Relaxed crystal structures

NaTi5O4 (R-3m), relaxed in r2SCAN+rVV10:
{"group": "R-3m", "cell": {"a": 2.964, "c": 45.203}, "sites": [["Na", "3b", 0, 0, 0.5], ["Ti", "3a", 0, 0, 0], ["Ti", "6c", 0, 0, 0.3904], ["Ti", "6c", 0, 0, 0.1067], ["O", "6c", 0, 0, 0.3051], ["O", "6c", 0, 0, 0.2018]]}

NaTi5O4 (P63/mmc), relaxed in r2SCAN+rVV10:
{"group": "P6_3/mmc", "cell": {"a": 2.932, "c": 30.513}, "sites": [["Na", "2a", 0, 0, 0], ["Ti", "2c", "1/3", "2/3", 0.25], ["Ti", "4e", 0, 0, 0.1626], ["Ti", "4f", "1/3", "2/3", 0.0895], ["O", "4f", "2/3", "1/3", 0.207], ["O", "4f", "2/3", "1/3", 0.0521]]}

Ti5Re3Cd2 (P4mm), relaxed in r2SCAN+rVV10:
{"group": "P4mm", "cell": {"a": 3.154, "c": 16.546}, "sites": [["Cd", "1a", 0, 0, 0.0643], ["Ti", "1b", 0.5, 0.5, 0.1837], ["Re", "1a", 0, 0, 0.2651], ["Ti", "1b", 0.5, 0.5, 0.3614], ["Re", "1a", 0, 0, 0.4556], ["Ti", "1b", 0.5, 0.5, 0.5408], ["Ti", "1a", 0, 0, 0.6533], ["Re", "1b", 0.5, 0.5, 0.7432], ["Ti", "1a", 0, 0, 0.8278], ["Cd", "1b", 0.5, 0.5, 0.9473]]}

HfTi4Re3Cd2 (P4mm), relaxed in r2SCAN+rVV10:
{"group": "P4mm", "cell": {"a": 3.182, "c": 16.739}, "sites": [["Cd", "1a", 0, 0, 0.0643], ["Ti", "1b", 0.5, 0.5, 0.1809], ["Re", "1a", 0, 0, 0.2603], ["Ti", "1b", 0.5, 0.5, 0.3553], ["Re", "1a", 0, 0, 0.4479], ["Ti", "1b", 0.5, 0.5, 0.5308], ["Hf", "1a", 0, 0, 0.6526], ["Re", "1b", 0.5, 0.5, 0.7518], ["Ti", "1a", 0, 0, 0.8333], ["Cd", "1b", 0.5, 0.5, 0.9503]]}

Li5Ti7Os6 (P4/mmm), relaxed in r2SCAN+rVV10:
{"group": "P4/mmm", "cell": {"a": 3.064, "c": 31.195}, "sites": [["Ti", "1a", 0, 0, 0], ["Os", "2h", 0.5, 0.5, 0.0493], ["Ti", "2g", 0, 0, 0.0986], ["Os", "2h", 0.5, 0.5, 0.148], ["Ti", "2g", 0, 0, 0.197], ["Os", "2h", 0.5, 0.5, 0.2476], ["Ti", "2g", 0, 0, 0.295], ["Li", "2h", 0.5, 0.5, 0.3639], ["Li", "2g", 0, 0, 0.429], ["Li", "1d", 0.5, 0.5, 0.5]]}

LiTi5O4 (P63/mmc), relaxed in r2SCAN+rVV10:
{"group": "P6_3/mmc", "cell": {"a": 2.91, "c": 29.419}, "sites": [["Li", "2a", 0, 0, 0], ["Ti", "2c", "1/3", "2/3", 0.25], ["Ti", "4e", 0, 0, 0.1588], ["Ti", "4f", "1/3", "2/3", 0.0829], ["O", "4f", "2/3", "1/3", 0.2052], ["O", "4f", "2/3", "1/3", 0.0438]]}

NaTi5O4 (P63mc), relaxed in r2SCAN+rVV10:
{"group": "P6_3mc", "cell": {"a": 2.939, "c": 30.311}, "sites": [["Na", "2a", 0, 0, 0], ["O", "2b", "2/3", "1/3", 0.0517], ["Ti", "2b", "1/3", "2/3", 0.0903], ["O", "2b", "2/3", "1/3", 0.1345], ["Ti", "2a", 0, 0, 0.1765], ["Ti", "2b", "1/3", "2/3", 0.2496], ["O", "2b", "2/3", "1/3", 0.2924], ["Ti", "2a", 0, 0, 0.3358], ["Ti", "2b", "1/3", "2/3", 0.41], ["O", "2b", "2/3", "1/3", 0.4472]]}

KTi5O4 (P63mc), relaxed in r2SCAN+rVV10:
{"group": "P6_3mc", "cell": {"a": 2.96, "c": 31.682}, "sites": [["K", "2a", 0, 0, 0], ["O", "2b", "2/3", "1/3", 0.0611], ["Ti", "2b", "1/3", "2/3", 0.0976], ["O", "2b", "2/3", "1/3", 0.14], ["Ti", "2a", 0, 0, 0.1798], ["Ti", "2b", "1/3", "2/3", 0.2497], ["O", "2b", "2/3", "1/3", 0.2903], ["Ti", "2a", 0, 0, 0.3315], ["Ti", "2b", "1/3", "2/3", 0.4025], ["O", "2b", "2/3", "1/3", 0.4375]]}

NaTi5O4 (P-3m1), relaxed in r2SCAN+rVV10:
{"group": "P-3m1", "cell": {"a": 2.938, "c": 30.318}, "sites": [["Na", "1a", 0, 0, 0], ["Na", "1b", 0, 0, 0.5], ["O", "2d", "2/3", "1/3", 0.052], ["Ti", "2d", "1/3", "2/3", 0.0905], ["O", "2d", "2/3", "1/3", 0.1348], ["Ti", "2c", 0, 0, 0.1768], ["Ti", "2d", "1/3", "2/3", 0.2498], ["O", "2d", "2/3", "1/3", 0.2926], ["Ti", "2c", 0, 0, 0.336], ["Ti", "2d", "1/3", "2/3", 0.4101], ["O", "2d", "2/3", "1/3", 0.4475]]}

Ti4TaWRe2Cd2 (P4mm), relaxed in r2SCAN+rVV10:
{"group": "P4mm", "cell": {"a": 3.182, "c": 16.471}, "sites": [["Cd", "1a", 0, 0, 0.0577], ["Ti", "1b", 0.5, 0.5, 0.1755], ["Re", "1a", 0, 0, 0.2563], ["Ti", "1b", 0.5, 0.5, 0.3516], ["W", "1a", 0, 0, 0.4495], ["Ta", "1b", 0.5, 0.5, 0.5429], ["Ti", "1a", 0, 0, 0.6494], ["Re", "1b", 0.5, 0.5, 0.7421], ["Ti", "1a", 0, 0, 0.824], ["Cd", "1b", 0.5, 0.5, 0.9421]]}

NaTi3VO3 (R3m), relaxed in r2SCAN+rVV10:
{"group": "R3m", "cell": {"a": 2.943, "c": 37.213}, "sites": [["Na", "3a", 0, 0, 0.3333], ["O", "3a", 0, 0, 0.7099], ["Ti", "3a", 0, 0, 0.0734], ["V", "3a", 0, 0, 0.4652], ["O", "3a", 0, 0, 0.8319], ["Ti", "3a", 0, 0, 0.2003], ["Ti", "3a", 0, 0, 0.5937], ["O", "3a", 0, 0, 0.9578]]}

NaTi5O4 (R3m), relaxed in r2SCAN+rVV10:
{"group": "R3m", "cell": {"a": 2.965, "c": 44.971}, "sites": [["Na", "3a", 0, 0, 0.6667], ["O", "3a", 0, 0, 0.3692], ["Ti", "3a", 0, 0, 0.0608], ["O", "3a", 0, 0, 0.7552], ["Ti", "3a", 0, 0, 0.4501], ["Ti", "3a", 0, 0, 0.1664], ["O", "3a", 0, 0, 0.8615], ["Ti", "3a", 0, 0, 0.5571], ["Ti", "3a", 0, 0, 0.2736], ["O", "3a", 0, 0, 0.9655]]}

NaTi5O4 (R3m), relaxed in r2SCAN+rVV10:
{"group": "R3m", "cell": {"a": 2.925, "c": 46}, "sites": [["Na", "3a", 0, 0, 0], ["O", "3a", 0, 0, 0.3674], ["Ti", "3a", 0, 0, 0.7263], ["O", "3a", 0, 0, 0.4234], ["Ti", "3a", 0, 0, 0.7868], ["Ti", "3a", 0, 0, 0.1681], ["O", "3a", 0, 0, 0.5296], ["Ti", "3a", 0, 0, 0.8917], ["Ti", "3a", 0, 0, 0.2738], ["O", "3a", 0, 0, 0.6318]]}

NaTi5O4 (P63/mmc), relaxed in r2SCAN+rVV10:
{"group": "P6_3/mmc", "cell": {"a": 2.909, "c": 30.87}, "sites": [["Na", "2a", 0, 0, 0], ["O", "4f", "2/3", "1/3", 0.0512], ["Ti", "4f", "1/3", "2/3", 0.0894], ["O", "4f", "2/3", "1/3", 0.133], ["Ti", "4e", 0, 0, 0.1759], ["Ti", "2c", "1/3", "2/3", 0.25]]}
